Relaxed surfaces of GdSBr (Pmmn)

Miller indices refer to the conventional cell with roughly a = 4.1 Å, b = 5.4 Å, c = 8.0 Å. A slab's termination, or an adsorbate's site, needn't be the most stable one. Unless it was free, the lattice is the bulk crystal's, which may come from another functional.

A (001) slab (8 Br, 8 Gd and 8 S atoms), relaxed in r2SCAN+rVV10:
24
Lattice="6.7994 0 0 -1.7695 6.5651 0 0 0 29.5863" pbc="T T F"
Br 1.7 0 7.662
Br 4.215 3.283 7.662
Gd 2.957 1.641 9.617
Gd -1.327 4.924 9.617
S 5.1 0 10.11
S 0.815 3.283 10.11
S 1.7 0 11.465
S 4.215 3.283 11.465
Gd -0.442 1.641 11.955
Gd 2.073 4.924 11.955
Br 5.1 0 13.902
Br 0.815 3.283 13.902
Br 1.7 0 15.684
Br 4.215 3.283 15.684
Gd 2.957 1.641 17.632
Gd -1.327 4.924 17.632
S 5.1 0 18.121
S 0.815 3.283 18.121
S 1.7 0 19.477
S 4.215 3.283 19.477
Gd -0.442 1.641 19.969
Gd 2.073 4.924 19.969
Br 5.1 0 21.924
Br 0.815 3.283 21.924
